Relaxed structures from a DFT study of As substituting for Si at the Σ5 (001) twist grain boundary in diamond-cubic Si

They can include metastable forms and reference structures, such as a clean host or a free molecule. Learned potentials proposed many of the starting structures, and made any amorphous part.

A periodic cell (AsSi251, charge +1), relaxed in r2SCAN:
252
Lattice="8.6081 8.6081 0 -8.6081 8.6081 0 1.5371 -4.3035 33.903" pbc="T T T"
Si 1.141 3.511 0.18
Si 1.141 12.119 0.18
Si -6.319 10.156 0.42
Si 2.289 10.156 0.42
Si -2.649 10.707 0.689
Si 5.959 10.706 0.689
Si -1.782 5.953 0.912
Si -1.782 14.561 0.912
Si -3.616 7.388 1.308
Si 4.992 7.388 1.308
Si -7.921 8.691 1.306
Si 0.687 8.691 1.306
Si -5.449 5.951 1.699
Si 3.159 5.951 1.699
Si -4.582 10.704 1.922
Si 4.026 10.704 1.922
Si -0.911 1.553 2.19
Si -0.911 10.161 2.19
Si 0.242 3.513 2.431
Si 0.241 12.121 2.431
Si -6.941 7.286 2.925
Si 1.667 7.286 2.925
Si -1.318 5.186 3.048
Si -1.318 13.794 3.048
Si 3.609 4.062 3.059
Si -3.724 8.903 3.14
Si 4.884 8.903 3.141
Si 3.609 12.67 3.059
Si 1.776 3.248 4.254
Si -1.873 9.743 4.283
Si 6.736 9.743 4.284
Si 1.777 11.856 4.254
Si -3.234 4.716 4.361
Si 5.374 4.716 4.362
Si 0.057 6.452 4.383
Si 0.057 15.06 4.383
Si -5.38 8.11 4.461
Si 3.228 8.11 4.461
Si -6.127 9.988 5.638
Si 2.481 9.989 5.638
Si -2.542 2.938 5.691
Si -4.279 6.415 5.689
Si 4.328 6.415 5.689
Si -0.858 8.171 5.682
Si 7.75 8.171 5.682
Si -2.542 11.547 5.691
Si 0.892 4.771 5.779
Si 0.893 13.379 5.779
Si -2.589 7.327 7.039
Si 6.018 7.327 7.039
Si -4.334 10.759 7.017
Si 4.275 10.759 7.017
Si 0.834 0.482 7.06
Si -0.849 3.836 7.073
Si -5.969 5.575 7.095
Si 2.639 5.576 7.095
Si 0.833 9.089 7.06
Si -0.849 12.444 7.073
Si 3.45 3.85 8.433
Si -1.735 5.594 8.382
Si 6.872 5.593 8.381
Si -6.846 7.341 8.386
Si 1.762 7.341 8.388
Si -3.461 9.038 8.396
Si 5.146 9.038 8.397
Si 3.45 12.459 8.434
Si -0.016 2.149 8.485
Si -0.015 10.757 8.485
Si 0.014 6.458 9.709
Si 0.015 15.065 9.707
Si -1.762 1.265 9.806
Si 1.735 3.014 9.811
Si -3.449 4.755 9.76
Si 5.158 4.756 9.759
Si -5.145 8.176 9.795
Si 3.462 8.176 9.797
Si -1.762 9.874 9.806
Si 1.735 11.621 9.811
Si -2.639 3.03 11.099
Si 0.849 4.77 11.121
Si -0.834 8.126 11.134
Si 7.774 8.123 11.133
Si -2.638 11.64 11.099
Si 0.847 13.378 11.118
Si 2.59 1.28 11.152
Si -4.274 6.456 11.175
Si 4.333 6.455 11.176
Si 2.589 9.887 11.154
Si -0.891 3.834 12.415
Si -0.892 12.445 12.417
Si 0.858 0.437 12.508
Si 4.278 2.193 12.502
Si -6.066 5.664 12.498
Si 2.542 5.669 12.503
Si 0.858 9.044 12.512
Si 4.279 10.797 12.503
Si -2.482 7.226 12.556
Si 6.125 7.226 12.556
Si -3.226 9.11 13.732
Si 5.377 9.103 13.734
Si -0.057 2.152 13.813
Si 3.237 3.892 13.833
Si -0.056 10.764 13.812
Si 3.232 12.496 13.83
Si -1.774 5.358 13.941
Si 6.834 5.359 13.943
Si -6.741 7.467 13.905
Si 1.873 7.473 13.911
Si -4.881 8.296 15.043
Si 1.318 3.42 15.145
Si -3.607 4.535 15.13
Si 4.998 4.547 15.14
Si 3.724 8.312 15.058
Si 1.319 12.029 15.149
Si -1.671 1.323 15.268
Si -1.665 9.927 15.271
Si -0.24 5.097 15.769
Si -0.24 13.7 15.77
Si 0.898 -1.542 16
Si 0.915 7.055 16.005
Si -4.007 6.505 16.266
Si 4.577 6.51 16.279
Si -3.161 2.653 16.502
Si 5.46 2.657 16.504
Si 3.578 1.26 16.824
Si -0.705 -0.086 16.894
Si -0.677 8.531 16.89
Si 3.614 9.826 16.894
Si 1.754 2.674 17.301
Si 1.783 11.267 17.285
Si -5.956 6.468 17.468
Si 2.646 6.514 17.512
Si -2.271 7.05 17.768
Si 6.309 7.054 17.786
Si -1.131 5.086 18.024
Si 7.463 5.095 18.017
Si 0.27 1.322 18.51
Si 0.293 9.932 18.519
Si -2.698 3.421 18.638
Si 5.904 3.425 18.645
Si 2.228 4.556 18.657
As -5.125 8.323 18.725
Si 3.501 8.315 18.729
Si 2.223 13.146 18.671
Si 0.382 13.965 19.844
Si 0.394 5.362 19.852
Si -3.215 7.448 19.876
Si 5.347 7.474 19.878
Si -1.329 2.157 19.984
Si -4.615 3.879 19.962
Si 3.987 3.895 19.958
Si -1.32 10.769 19.971
Si 1.804 0.517 20.084
Si 1.853 9.107 20.055
Si 1.089 -1.394 21.233
Si 1.099 7.231 21.227
Si 2.951 2.2 21.303
Si -3.94 5.659 21.291
Si 4.678 5.671 21.288
Si -2.255 9.066 21.275
Si 6.351 9.051 21.277
Si 2.945 10.795 21.302
Si -0.483 3.835 21.377
Si -0.483 12.439 21.38
Si -0.561 -0.468 22.638
Si -5.726 6.458 22.618
Si 2.883 6.456 22.613
Si -0.559 8.131 22.632
Si 4.631 1.283 22.663
Si 1.253 3.029 22.713
Si -2.231 4.763 22.661
Si 6.373 4.76 22.657
Si 4.634 9.893 22.66
Si 1.259 11.638 22.711
Si 0.352 1.264 23.993
Si -3.118 3.026 24.006
Si 5.494 3.026 24.006
Si 2.086 4.757 24.047
Si -1.396 6.458 24.04
Si 7.215 6.455 24.037
Si -4.862 8.171 24.003
Si 3.747 8.171 23.998
Si 0.349 9.872 23.986
Si -6.526 4.756 24.05
Si -1.378 2.152 25.349
Si -1.377 10.756 25.348
Si 2.048 0.43 25.392
Si -4.813 3.877 25.409
Si 3.796 3.875 25.408
Si 0.339 5.602 25.375
Si 8.947 5.605 25.378
Si -3.135 7.31 25.364
Si 5.474 7.312 25.359
Si 2.047 9.036 25.386
Si 1.191 -1.3 26.738
Si -2.266 0.429 26.705
Si -0.52 3.876 26.725
Si 8.088 3.875 26.724
Si 1.192 7.307 26.735
Si -2.266 9.037 26.707
Si 2.907 2.156 26.766
Si -3.944 5.601 26.755
Si 4.667 5.602 26.752
Si 2.904 10.763 26.763
Si -0.554 -0.453 28.064
Si 4.646 1.28 28.107
Si 1.178 3.041 28.124
Si -2.218 4.741 28.117
Si 6.391 4.741 28.115
Si -5.683 6.456 28.077
Si 2.926 6.455 28.074
Si -0.553 8.153 28.064
Si 4.644 9.888 28.104
Si 1.177 11.648 28.123
Si 0.272 1.274 29.401
Si 0.272 9.881 29.4
Si 3.765 -0.455 29.455
Si -3.107 3.018 29.453
Si 5.503 3.019 29.454
Si -6.523 4.777 29.477
Si 2.087 4.778 29.477
Si -1.353 6.457 29.501
Si 7.255 6.457 29.5
Si 3.765 8.153 29.453
Si 2.013 0.473 30.735
Si 2.014 9.08 30.734
Si -1.415 2.114 30.811
Si 7.194 2.114 30.811
Si -4.825 3.858 30.835
Si 3.783 3.859 30.835
Si -3.147 7.244 30.826
Si 5.46 7.244 30.825
Si 0.434 -2.923 30.885
Si 0.434 5.685 30.885
Si -2.454 0.415 32.149
Si 2.856 2.147 32.134
Si -0.319 3.806 32.052
Si 8.289 3.805 32.052
Si -2.454 9.024 32.149
Si 2.855 10.755 32.134
Si -3.817 5.437 32.231
Si 4.791 5.437 32.231
Si 1.14 -1.054 32.263
Si 1.141 7.554 32.263
Si -1.969 4.599 33.378
Si 6.639 4.599 33.378
Si -0.693 -0.24 33.456
Si 4.235 0.881 33.464
Si -0.693 8.369 33.456
Si 4.235 9.489 33.464
Si 1.245 2.985 33.588
Si 1.245 11.593 33.588
